Relaxed structures from a DFT study of SiFI adsorbed on Si-terminated IrSi(011) (axes b < a < c)

They can include metastable forms and reference structures, such as a clean host or a free molecule. Learned potentials proposed many of the starting structures, and made any amorphous part.

A slab (FIIr48Si49), relaxed in rev-vdW-DF2 with the first 48 atoms held:
99
Lattice="13.176 0 0 -5.5698 11.9409 0 0 0 22.5" pbc="T T F"
Si 6.923 2.416 6
Si -0.296 2.818 6
Si 2.237 5.401 6
Si 8.194 5.803 6
Si -2.449 8.386 6
Si 3.507 8.788 6
Si 6.04 11.371 6
Si -1.179 11.774 6
Ir 0.398 0.6 6.788
Ir 4.62 2.107 6.788
Ir 8.888 3.585 6.788
Ir -0.066 5.092 6.788
Ir 4.201 6.571 6.788
Ir 8.423 8.078 6.788
Ir -0.485 9.556 6.788
Ir 3.737 11.063 6.788
Ir 6.696 0.194 7.05
Ir 10.963 1.672 7.05
Ir 2.009 3.179 7.05
Ir 6.277 4.657 7.05
Ir -2.677 6.164 7.05
Ir 1.59 7.643 7.05
Ir 5.812 9.15 7.05
Ir -3.096 10.628 7.05
Si 2.703 0.961 7.837
Si 8.66 1.364 7.837
Si 11.193 3.947 7.837
Si 3.973 4.349 7.837
Si 6.506 6.932 7.837
Si -0.713 7.334 7.837
Si 1.82 9.917 7.837
Si 7.777 10.319 7.837
Si 12.434 0.724 8.916
Si 5.215 1.126 8.916
Si 7.747 3.709 8.916
Si 0.528 4.111 8.916
Si 3.061 6.694 8.916
Si 9.018 7.096 8.916
Si -1.625 9.68 8.916
Si 4.331 10.082 8.916
Ir 10.131 0.415 9.704
Ir 1.222 1.894 9.704
Ir 5.444 3.401 9.704
Ir 9.712 4.879 9.704
Ir 0.758 6.386 9.704
Ir 5.025 7.864 9.704
Ir -3.929 9.371 9.704
Ir 0.339 10.849 9.704
Ir 3.315 0.003 9.92
Ir 7.52 1.506 9.916
Ir -1.377 2.97 9.906
Ir 2.854 4.503 9.937
Ir 7.113 5.963 9.91
Ir -1.851 7.469 9.906
Ir 6.644 10.461 9.914
Ir 2.419 8.947 9.954
Si 9.509 2.653 10.744
Si -1.173 5.257 10.73
Si 4.816 5.649 10.749
Si 7.323 8.243 10.747
Si 0.113 8.632 10.727
Si 2.622 11.245 10.742
Si -4.548 11.61 10.741
Si 3.503 2.28 10.764
Si 0.131 2.147 11.879
Si 6.131 2.509 11.884
Si 8.589 5.133 11.879
Si 1.472 5.496 11.869
Si 3.936 8.113 11.867
Si -3.209 8.476 11.882
Si -0.752 11.106 11.882
Si 5.265 11.467 11.882
Ir 6.851 0.307 12.618
Ir 10.991 1.866 12.596
Ir 2.166 3.286 12.621
Ir 6.261 4.863 12.562
Ir -2.527 6.254 12.581
Ir 5.976 9.248 12.592
Ir -3.052 10.809 12.586
Ir 1.67 7.799 12.727
Ir 4.202 1.351 12.827
Ir 8.369 2.893 12.795
Ir -0.479 4.341 12.767
Ir 8.016 7.325 12.813
Ir -0.961 8.837 12.816
Ir 3.319 10.311 12.781
Ir 7.505 11.84 12.802
Ir 3.707 5.858 13.091
Si 9.114 0.649 13.407
Si 1.868 1.06 13.428
Si 10.352 4.052 13.411
Si 5.718 7.054 13.443
Si 8.239 9.611 13.411
Si 0.976 10.05 13.435
Si 4.423 3.611 13.475
Si -0.318 6.603 13.499
Si 2.49 6.968 14.726
F 3.169 7.841 15.899
I 0.443 6.066 16.127

A slab (FIIr48Si49), relaxed in rev-vdW-DF2 with the first 48 atoms held:
99
Lattice="13.176 0 0 -5.5698 11.9409 0 0 0 22.5" pbc="T T F"
Si 6.923 2.416 6
Si -0.296 2.818 6
Si 2.237 5.401 6
Si 8.194 5.803 6
Si -2.449 8.386 6
Si 3.507 8.788 6
Si 6.04 11.371 6
Si -1.179 11.774 6
Ir 0.398 0.6 6.788
Ir 4.62 2.107 6.788
Ir 8.888 3.585 6.788
Ir -0.066 5.092 6.788
Ir 4.201 6.571 6.788
Ir 8.423 8.078 6.788
Ir -0.485 9.556 6.788
Ir 3.737 11.063 6.788
Ir 6.696 0.194 7.05
Ir 10.963 1.672 7.05
Ir 2.009 3.179 7.05
Ir 6.277 4.657 7.05
Ir -2.677 6.164 7.05
Ir 1.59 7.643 7.05
Ir 5.812 9.15 7.05
Ir -3.096 10.628 7.05
Si 2.703 0.961 7.837
Si 8.66 1.364 7.837
Si 11.193 3.947 7.837
Si 3.973 4.349 7.837
Si 6.506 6.932 7.837
Si -0.713 7.334 7.837
Si 1.82 9.917 7.837
Si 7.777 10.319 7.837
Si 12.434 0.724 8.916
Si 5.215 1.126 8.916
Si 7.747 3.709 8.916
Si 0.528 4.111 8.916
Si 3.061 6.694 8.916
Si 9.018 7.096 8.916
Si -1.625 9.68 8.916
Si 4.331 10.082 8.916
Ir 10.131 0.415 9.704
Ir 1.222 1.894 9.704
Ir 5.444 3.401 9.704
Ir 9.712 4.879 9.704
Ir 0.758 6.386 9.704
Ir 5.025 7.864 9.704
Ir -3.929 9.371 9.704
Ir 0.339 10.849 9.704
Ir 7.524 1.513 9.905
Ir -1.376 2.979 9.91
Ir 2.836 4.491 9.916
Ir 7.109 5.955 9.905
Ir -1.841 7.481 9.918
Ir -2.259 11.925 9.917
Ir 2.441 8.982 9.961
Ir 6.64 10.442 9.967
Si 3.512 2.274 10.74
Si 9.505 2.661 10.746
Si -1.173 5.262 10.741
Si 4.82 5.636 10.73
Si 7.34 8.224 10.723
Si 2.627 11.258 10.708
Si 0.144 8.611 10.768
Si -4.54 11.607 10.754
Si 0.117 2.145 11.881
Si 6.146 2.479 11.879
Si 8.603 5.147 11.88
Si 1.447 5.502 11.884
Si 3.917 8.121 11.87
Si -3.227 8.49 11.876
Si -0.768 11.084 11.883
Si 5.261 11.45 11.867
Ir 6.88 0.253 12.552
Ir 10.98 1.859 12.577
Ir 2.169 3.277 12.591
Ir 6.303 4.818 12.574
Ir -2.528 6.273 12.586
Ir 1.617 7.815 12.642
Ir -3.062 10.817 12.627
Ir 4.208 1.337 12.791
Ir 8.379 2.893 12.813
Ir -0.492 4.332 12.798
Ir 3.7 5.862 12.791
Ir 7.99 7.347 12.808
Ir -0.996 8.851 12.828
Ir 5.915 9.261 12.835
Ir 7.497 11.839 12.8
Ir 3.292 10.282 12.974
Si 9.094 0.682 13.402
Si 1.865 1.071 13.418
Si 4.422 3.616 13.408
Si 10.355 4.058 13.413
Si -0.272 6.607 13.429
Si 5.683 6.966 13.406
Si 8.264 9.608 13.441
Si 0.959 10.006 13.473
Si 4.728 9.791 14.759
F 4.335 8.666 15.85
I 5.502 11.658 16.237

A slab (FIIr48Si49), relaxed in rev-vdW-DF2 with the first 48 atoms held:
99
Lattice="13.176 0 0 -5.5698 11.9409 0 0 0 22.5" pbc="T T F"
Si 6.923 2.416 6
Si -0.296 2.818 6
Si 2.237 5.401 6
Si 8.194 5.803 6
Si -2.449 8.386 6
Si 3.507 8.788 6
Si 6.04 11.371 6
Si -1.179 11.774 6
Ir 0.398 0.6 6.788
Ir 4.62 2.107 6.788
Ir 8.888 3.585 6.788
Ir -0.066 5.092 6.788
Ir 4.201 6.571 6.788
Ir 8.423 8.078 6.788
Ir -0.485 9.556 6.788
Ir 3.737 11.063 6.788
Ir 6.696 0.194 7.05
Ir 10.963 1.672 7.05
Ir 2.009 3.179 7.05
Ir 6.277 4.657 7.05
Ir -2.677 6.164 7.05
Ir 1.59 7.643 7.05
Ir 5.812 9.15 7.05
Ir -3.096 10.628 7.05
Si 2.703 0.961 7.837
Si 8.66 1.364 7.837
Si 11.193 3.947 7.837
Si 3.973 4.349 7.837
Si 6.506 6.932 7.837
Si -0.713 7.334 7.837
Si 1.82 9.917 7.837
Si 7.777 10.319 7.837
Si 12.434 0.724 8.916
Si 5.215 1.126 8.916
Si 7.747 3.709 8.916
Si 0.528 4.111 8.916
Si 3.061 6.694 8.916
Si 9.018 7.096 8.916
Si -1.625 9.68 8.916
Si 4.331 10.082 8.916
Ir 10.131 0.415 9.704
Ir 1.222 1.894 9.704
Ir 5.444 3.401 9.704
Ir 9.712 4.879 9.704
Ir 0.758 6.386 9.704
Ir 5.025 7.864 9.704
Ir -3.929 9.371 9.704
Ir 0.339 10.849 9.704
Ir 7.52 1.497 9.905
Ir 2.84 4.491 9.91
Ir 7.116 5.971 9.918
Ir -1.855 7.472 9.917
Ir 2.43 8.947 9.916
Ir -2.25 11.937 9.905
Ir 11.784 2.968 9.969
Ir 6.667 10.487 9.962
Si 3.522 2.276 10.745
Si 9.478 2.666 10.723
Si 4.824 5.639 10.741
Si 0.134 8.622 10.74
Si 2.628 11.228 10.731
Si -4.524 11.617 10.707
Si -1.18 5.27 10.753
Si 7.301 8.248 10.769
Si 0.105 2.144 11.867
Si 6.156 2.509 11.88
Si 8.617 5.142 11.877
Si 1.453 5.49 11.88
Si 3.933 8.115 11.884
Si -3.248 8.468 11.883
Si -0.793 11.096 11.879
Si 5.261 11.461 11.869
Ir 6.83 0.286 12.575
Ir 2.171 3.273 12.575
Ir 6.312 4.839 12.587
Ir -2.52 6.275 12.627
Ir 1.612 7.828 12.59
Ir 5.957 9.247 12.642
Ir -3.12 10.819 12.552
Ir 4.208 1.353 12.813
Ir 11.021 1.813 12.839
Ir 8.409 2.884 12.81
Ir -0.487 4.336 12.798
Ir 3.692 5.863 12.797
Ir 8.001 7.317 12.828
Ir -1.008 8.856 12.791
Ir 3.306 10.308 12.791
Ir 7.483 11.806 12.968
Si 9.039 0.632 13.407
Si 1.901 1.066 13.402
Si 4.428 3.637 13.413
Si 10.344 4.088 13.442
Si -0.259 6.62 13.418
Si 5.661 7.025 13.429
Si 0.966 10.014 13.408
Si 8.222 9.577 13.473
Si 12.009 0.956 14.759
F 11.158 0.122 15.85
I 0.218 2.426 16.237

A slab (FIIr48Si49), relaxed in rev-vdW-DF2 with the first 48 atoms held:
99
Lattice="13.176 0 0 -5.5698 11.9409 0 0 0 22.5" pbc="T T F"
Si 6.923 2.416 6
Si -0.296 2.818 6
Si 2.237 5.401 6
Si 8.194 5.803 6
Si -2.449 8.386 6
Si 3.507 8.788 6
Si 6.04 11.371 6
Si -1.179 11.774 6
Ir 0.398 0.6 6.788
Ir 4.62 2.107 6.788
Ir 8.888 3.585 6.788
Ir -0.066 5.092 6.788
Ir 4.201 6.571 6.788
Ir 8.423 8.078 6.788
Ir -0.485 9.556 6.788
Ir 3.737 11.063 6.788
Ir 6.696 0.194 7.05
Ir 10.963 1.672 7.05
Ir 2.009 3.179 7.05
Ir 6.277 4.657 7.05
Ir -2.677 6.164 7.05
Ir 1.59 7.643 7.05
Ir 5.812 9.15 7.05
Ir -3.096 10.628 7.05
Si 2.703 0.961 7.837
Si 8.66 1.364 7.837
Si 11.193 3.947 7.837
Si 3.973 4.349 7.837
Si 6.506 6.932 7.837
Si -0.713 7.334 7.837
Si 1.82 9.917 7.837
Si 7.777 10.319 7.837
Si 12.434 0.724 8.916
Si 5.215 1.126 8.916
Si 7.747 3.709 8.916
Si 0.528 4.111 8.916
Si 3.061 6.694 8.916
Si 9.018 7.096 8.916
Si -1.625 9.68 8.916
Si 4.331 10.082 8.916
Ir 10.131 0.415 9.704
Ir 1.222 1.894 9.704
Ir 5.444 3.401 9.704
Ir 9.712 4.879 9.704
Ir 0.758 6.386 9.704
Ir 5.025 7.864 9.704
Ir -3.929 9.371 9.704
Ir 0.339 10.849 9.704
Ir -1.376 2.97 9.917
Ir 2.838 4.499 9.906
Ir 7.114 5.965 9.91
Ir -1.85 7.477 9.916
Ir 2.423 8.941 9.905
Ir 6.649 10.466 9.918
Ir 3.324 0.027 9.961
Ir 7.523 1.486 9.968
Si 3.51 2.303 10.708
Si -1.174 5.259 10.741
Si 4.819 5.646 10.747
Si 7.316 8.248 10.742
Si 0.134 8.621 10.73
Si 2.654 11.209 10.723
Si 9.52 2.651 10.755
Si -4.543 11.597 10.768
Si 0.117 2.131 11.884
Si 6.144 2.497 11.867
Si 8.607 5.132 11.881
Si 1.461 5.465 11.88
Si 3.918 8.134 11.88
Si -3.238 8.488 11.885
Si -0.769 11.107 11.87
Si 5.263 11.477 11.877
Ir 10.998 1.863 12.627
Ir 2.194 3.24 12.553
Ir 6.295 4.846 12.577
Ir -2.517 6.264 12.591
Ir 1.618 7.805 12.575
Ir 5.963 9.261 12.588
Ir -3.068 10.801 12.641
Ir 6.799 0.308 12.835
Ir 8.381 2.886 12.799
Ir -0.478 4.324 12.792
Ir 3.694 5.879 12.814
Ir 7.998 7.319 12.799
Ir -0.986 8.848 12.791
Ir 3.304 10.334 12.81
Ir 7.495 11.838 12.829
Ir 4.176 1.328 12.974
Si 9.148 0.655 13.443
Si 4.409 3.669 13.403
Si 10.355 4.057 13.419
Si -0.263 6.603 13.408
Si 5.67 7.045 13.415
Si 8.219 9.594 13.429
Si 0.998 9.954 13.407
Si 1.843 1.052 13.473
Si 5.613 0.84 14.759
F -0.346 11.66 15.855
I 6.374 2.718 16.229

A slab (FIIr48Si49), relaxed in rev-vdW-DF2 with the first 48 atoms held:
99
Lattice="13.176 0 0 -5.5698 11.9409 0 0 0 22.5" pbc="T T F"
Si 6.923 2.416 6
Si -0.296 2.818 6
Si 2.237 5.401 6
Si 8.194 5.803 6
Si -2.449 8.386 6
Si 3.507 8.788 6
Si 6.04 11.371 6
Si -1.179 11.774 6
Ir 0.398 0.6 6.788
Ir 4.62 2.107 6.788
Ir 8.888 3.585 6.788
Ir -0.066 5.092 6.788
Ir 4.201 6.571 6.788
Ir 8.423 8.078 6.788
Ir -0.485 9.556 6.788
Ir 3.737 11.063 6.788
Ir 6.696 0.194 7.05
Ir 10.963 1.672 7.05
Ir 2.009 3.179 7.05
Ir 6.277 4.657 7.05
Ir -2.677 6.164 7.05
Ir 1.59 7.643 7.05
Ir 5.812 9.15 7.05
Ir -3.096 10.628 7.05
Si 2.703 0.961 7.837
Si 8.66 1.364 7.837
Si 11.193 3.947 7.837
Si 3.973 4.349 7.837
Si 6.506 6.932 7.837
Si -0.713 7.334 7.837
Si 1.82 9.917 7.837
Si 7.777 10.319 7.837
Si 12.434 0.724 8.916
Si 5.215 1.126 8.916
Si 7.747 3.709 8.916
Si 0.528 4.111 8.916
Si 3.061 6.694 8.916
Si 9.018 7.096 8.916
Si -1.625 9.68 8.916
Si 4.331 10.082 8.916
Ir 10.131 0.415 9.704
Ir 1.222 1.894 9.704
Ir 5.444 3.401 9.704
Ir 9.712 4.879 9.704
Ir 0.758 6.386 9.704
Ir 5.025 7.864 9.704
Ir -3.929 9.371 9.704
Ir 0.339 10.849 9.704
Ir 3.312 -0.001 9.917
Ir 7.516 1.501 9.915
Ir -1.373 2.976 9.916
Ir 7.127 5.965 9.905
Ir -1.853 7.466 9.905
Ir 6.641 10.459 9.901
Ir 2.866 4.524 9.972
Ir 2.408 8.934 9.979
Si 9.505 2.65 10.737
Si -1.181 5.259 10.728
Si 4.868 5.643 10.691
Si 7.324 8.244 10.736
Si 0.106 8.629 10.729
Si 2.619 11.243 10.742
Si -4.552 11.607 10.733
Si 3.496 2.276 10.765
Si 0.117 2.127 11.886
Si 6.118 2.487 11.883
Si 8.567 5.107 11.885
Si 1.419 5.486 11.864
Si 3.892 8.08 11.872
Si -3.226 8.46 11.883
Si -0.764 11.092 11.877
Si 5.242 11.442 11.875
Ir 5.958 9.223 12.54
Ir 6.843 0.29 12.615
Ir 10.975 1.84 12.582
Ir 2.132 3.246 12.638
Ir 6.241 4.83 12.564
Ir -2.553 6.242 12.573
Ir -3.073 10.787 12.575
Ir 4.189 1.328 12.817
Ir 8.359 2.865 12.788
Ir -0.511 4.326 12.786
Ir 7.988 7.3 12.798
Ir -0.965 8.839 12.812
Ir 3.304 10.287 12.775
Ir 7.481 11.808 12.785
Ir 3.63 5.773 12.857
Ir 1.655 7.78 12.93
Si 9.105 0.623 13.415
Si 1.843 1.031 13.418
Si 10.328 4.025 13.408
Si -0.344 6.587 13.429
Si 8.209 9.581 13.403
Si 4.413 3.584 13.471
Si 5.679 7.012 13.451
Si 0.968 10.051 13.458
Si 2.718 6.799 14.729
F 1.928 6.093 15.944
I 4.707 7.777 16.079
